Relaxed surfaces of BiNbO4 (Pnna)

Miller indices refer to the conventional cell with roughly a = 5.7 Å, b = 11.8 Å, c = 5.0 Å. A slab's termination, or an adsorbate's site, needn't be the most stable one. Unless it was free, the lattice is the bulk crystal's, which may come from another functional.

A (121) slab (16 Bi, 16 Nb and 64 O atoms), relaxed in r2SCAN:
96
Lattice="7.6001 0 0 -0.9807 13.9412 0 0 0 28.3125" pbc="T T F"
O 0.467 7.409 7.735
O 4.814 0.309 8.113
O 0.733 12.185 8.382
O 2.914 5.496 8.581
O 0.677 1.157 8.884
O 5.726 6.238 8.922
O 4.036 8.65 8.885
Bi 1.628 10.507 9.233
Nb 0.182 6.858 9.333
Nb 4.044 6.814 9.357
Bi 5.409 10.221 9.421
O 3.523 11.437 9.41
Bi 2.263 3.752 9.517
Bi 6.217 3 9.607
O 5.824 12.735 9.65
Nb 0.007 13.503 9.601
Nb 3.873 13.498 9.66
O 0.334 4.855 9.79
O 1.817 7.471 10.184
O 6.755 8.291 10.246
O 2.018 13.752 10.253
O 4.424 3.843 10.473
O 5.579 1.168 10.604
O 0.645 11.341 10.974
O 4.186 6.642 11.204
O 0.772 0.118 11.543
O 7.251 2.917 11.509
O 5.11 9.925 11.504
O 2.18 4.241 11.632
O 4.197 12.822 11.954
Bi 6.185 8.055 12.289
Nb 0.337 4.614 12.394
Nb 4.181 4.598 12.369
O 0.523 6.508 12.356
Bi 2.726 0.666 12.535
Bi 6.705 0.994 12.519
O 6.021 5.085 12.45
Bi 2.277 7.804 12.451
O 0.377 9.158 12.719
O 2.661 10.49 12.663
Nb 0.632 11.106 12.868
Nb 4.348 11.256 12.872
O 6.452 11.497 13.249
O 4.299 3.051 13.351
O 3.314 5.812 13.502
O 1.414 12.786 13.553
O 1.077 1.617 13.665
O 0.523 4.245 14.145
O 4.748 9.377 14.168
O 4.194 12.006 14.647
O 3.857 0.836 14.759
O 1.957 7.811 14.81
O 0.972 10.572 14.961
O 6.419 2.125 15.064
Nb 0.923 2.366 15.441
Nb 4.639 2.516 15.445
O 2.61 3.133 15.649
O 4.894 4.465 15.594
Bi 6.166 12.629 15.794
Bi 2.545 12.957 15.777
Bi 2.994 5.819 15.861
O 6.85 8.538 15.862
Nb 1.09 9.025 15.944
Nb 4.934 9.008 15.918
Bi 6.686 5.567 16.023
O 4.748 7.115 15.956
O 1.074 0.8 16.359
O 3.091 9.381 16.68
O 0.161 3.697 16.809
O 5.62 10.706 16.803
O 4.499 13.504 16.769
O 1.085 6.981 17.108
O 4.626 2.282 17.338
O -0.308 12.455 17.709
O 0.847 9.779 17.839
O 6.116 5.332 18.066
O 3.454 6.151 18.128
O 2.272 13.812 18.059
O 4.937 8.768 18.523
Nb 1.398 0.124 18.653
Nb 5.264 0.119 18.711
O 7.048 0.887 18.663
Bi 6.655 10.623 18.705
Bi 3.008 9.871 18.796
O 1.748 2.186 18.902
Bi -0.138 3.402 18.892
Nb 1.227 6.809 18.956
Nb 5.089 6.765 18.979
Bi 3.643 3.116 19.079
O 1.235 4.973 19.427
O -0.455 7.384 19.391
O 4.594 12.466 19.429
O 2.357 8.127 19.731
O 4.538 1.438 19.931
O 0.457 13.314 20.2
O 4.804 6.214 20.578

A (101) slab (12 Bi, 12 Nb and 48 O atoms), relaxed in r2SCAN:
72
Lattice="7.6001 0 0 0 11.7285 0 0 0 25.8456" pbc="T T F"
Bi 2.528 0.103 7.477
Bi 6.328 5.762 7.477
O 4.674 7.096 7.559
O 0.874 10.497 7.559
O 4.519 2.172 7.894
O 0.719 3.693 7.894
O 2.265 8.321 8.419
O 6.065 9.272 8.419
Nb 4.176 8.524 8.687
Nb 0.376 9.069 8.687
O 7.379 6.961 8.873
O 3.579 10.632 8.873
O 1.802 1.127 9.097
O 5.602 4.738 9.097
Nb 4.816 2.886 9.468
Nb 1.016 2.978 9.468
O 6.839 2.334 9.84
O 3.039 3.531 9.84
O 4.387 7.89 10.344
O 0.587 9.703 10.344
O 4.595 1.198 10.539
O 0.795 4.666 10.539
Bi 6.819 6.1 10.847
Bi 3.019 11.492 10.847
Bi 6.539 0.225 11.109
Bi 2.739 5.639 11.109
O 1.083 7.094 11.463
O 4.883 10.499 11.463
O 1.408 2.145 11.688
O 5.208 3.719 11.688
O 6.461 8.219 12.202
O 2.661 9.374 12.202
Nb 0.875 8.777 12.541
Nb 4.675 8.816 12.541
O 3.901 7.026 12.873
O 0.101 10.567 12.873
O 6.151 1.162 12.972
O 2.351 4.702 12.972
Nb 1.577 2.913 13.304
Nb 5.377 2.951 13.304
O 3.591 2.355 13.643
O 7.391 3.509 13.643
O 1.044 8.009 14.157
O 4.844 9.584 14.157
O 1.369 1.23 14.383
O 5.169 4.634 14.383
Bi 3.513 6.089 14.737
Bi 7.313 11.503 14.737
Bi 3.233 0.236 14.999
Bi 7.033 5.628 14.999
O 5.457 7.062 15.307
O 1.657 10.53 15.307
O 5.664 2.026 15.502
O 1.864 3.838 15.502
O 3.213 8.198 16.005
O 7.013 9.395 16.005
Nb 1.436 8.843 16.377
Nb 5.236 8.75 16.377
O 0.65 6.991 16.748
O 4.45 10.602 16.748
O 2.673 1.097 16.973
O 6.473 4.767 16.973
Nb 5.876 2.66 17.159
Nb 2.076 3.204 17.159
O 0.187 2.457 17.427
O 3.987 3.408 17.427
O 5.533 8.036 17.952
O 1.732 9.557 17.952
O 5.377 1.232 18.286
O 1.577 4.632 18.286
Bi 7.524 5.967 18.368
Bi 3.724 11.626 18.368

A (100) slab (16 Bi, 16 Nb and 64 O atoms), relaxed in r2SCAN:
96
Lattice="5.0154 0 0 0 23.457 0 0 0 25.2573" pbc="T T F"
O 3.077 1.506 7.099
O 3.074 13.232 7.099
O 4.605 3.982 7.414
O 4.602 15.707 7.412
O 2.55 8.42 7.565
O 2.557 20.151 7.561
O 4.907 9.945 8.03
Bi 1.298 11.518 7.951
O 4.913 21.676 8.026
Bi 1.301 23.252 7.951
Bi 0.848 5.451 8.21
Bi 0.846 17.176 8.206
Nb 3.717 2.572 8.332
Nb 3.714 14.296 8.332
O 2.262 3.815 8.897
Nb 3.635 8.813 8.862
O 2.259 15.541 8.894
Nb 3.64 20.544 8.858
O 0.223 1.539 9.047
O 0.22 13.264 9.046
O 4.486 6.985 9.17
O 4.488 18.715 9.168
O 2.625 10.674 9.372
O 2.631 22.404 9.369
O 2.697 1.63 10.026
O 2.695 13.358 10.026
O 0.203 4.561 10.109
O 0.2 16.289 10.106
O 2.482 8.205 10.505
O 2.485 19.937 10.502
Nb 1.379 2.954 10.635
Nb 1.377 14.683 10.634
O 4.914 9.468 10.696
O 4.916 21.199 10.693
Bi 3.675 11.67 11.085
Bi 3.678 23.4 11.085
Bi 3.911 6.031 11.171
Bi 3.912 17.762 11.167
Nb 1.261 8.876 11.745
Nb 1.263 20.606 11.742
O 0.124 2.266 11.806
O 2.535 3.782 11.778
O 0.121 13.995 11.804
O 2.531 15.513 11.776
O 2.091 10.642 12.14
O 2.091 22.373 12.137
O 0.466 7.09 12.17
O 0.468 18.82 12.165
O 2.976 1.226 13.013
O 4.598 4.78 13.043
O 2.973 12.956 13.011
O 4.597 16.508 13.039
Nb 3.77 3.012 13.437
O 2.63 8.129 13.376
O 0.025 9.646 13.405
Nb 3.769 14.741 13.435
O 2.632 19.859 13.372
O 0.027 21.377 13.401
Bi 1.405 0.168 14.011
Bi 1.403 11.896 14.011
Bi 1.168 5.806 14.097
Bi 1.169 17.533 14.092
O 2.409 3.603 14.487
Nb 3.884 8.817 14.546
O 2.407 15.333 14.484
Nb 3.887 20.547 14.543
O 4.993 2.341 14.676
O 4.991 14.071 14.674
O 2.709 10.424 15.073
O 2.71 22.152 15.072
O 0.186 7.493 15.157
O 0.19 19.222 15.151
O 0.121 4.809 15.814
O 0.12 16.538 15.806
O 1.981 1.12 16.011
O 1.977 12.849 16.011
O 2.727 7.399 16.134
O 2.731 19.128 16.131
Nb 1.131 2.948 16.321
O 4.767 9.676 16.286
Nb 1.129 14.677 16.318
O 4.769 21.404 16.283
Nb 1.207 8.433 16.85
Nb 1.209 20.16 16.846
Bi 3.354 11.312 16.973
Bi 3.355 23.039 16.972
O 2.406 4.077 17.152
Bi 3.806 5.655 17.232
O 2.4 15.81 17.152
Bi 3.807 17.383 17.227
O 0.049 2.552 17.619
O 0.04 14.286 17.613
O 2.096 9.843 17.768
O 2.096 21.569 17.766
O 0.569 7.368 18.084
O 0.568 19.094 18.077

A (010) slab (4 Bi, 4 Nb and 16 O atoms), relaxed in r2SCAN:
24
Lattice="5.0154 0 0 0 5.7103 0 0 0 26.5085" pbc="T T F"
Bi 0.977 4.572 8.063
O 1.813 2.624 8.488
O 2.855 5.249 8.606
O 0.239 0.585 9.577
O 4.949 3.719 9.734
Nb 1.253 2.046 10.185
Nb 3.593 5.012 10.373
O 2.698 1.018 10.923
O 2.394 3.77 10.962
O 0.398 2.378 12.004
O 4.511 5.231 12.149
Bi 3.962 1.45 13.244
Bi 1.053 4.26 13.264
O 0.504 0.48 14.36
O 4.617 3.333 14.505
O 2.621 1.94 15.547
O 2.317 4.693 15.585
Nb 1.422 0.699 16.136
Nb 3.762 3.664 16.324
O 0.066 1.991 16.775
O 4.776 5.125 16.931
O 2.16 0.461 17.903
O 3.202 3.087 18.02
Bi 4.038 1.138 18.445
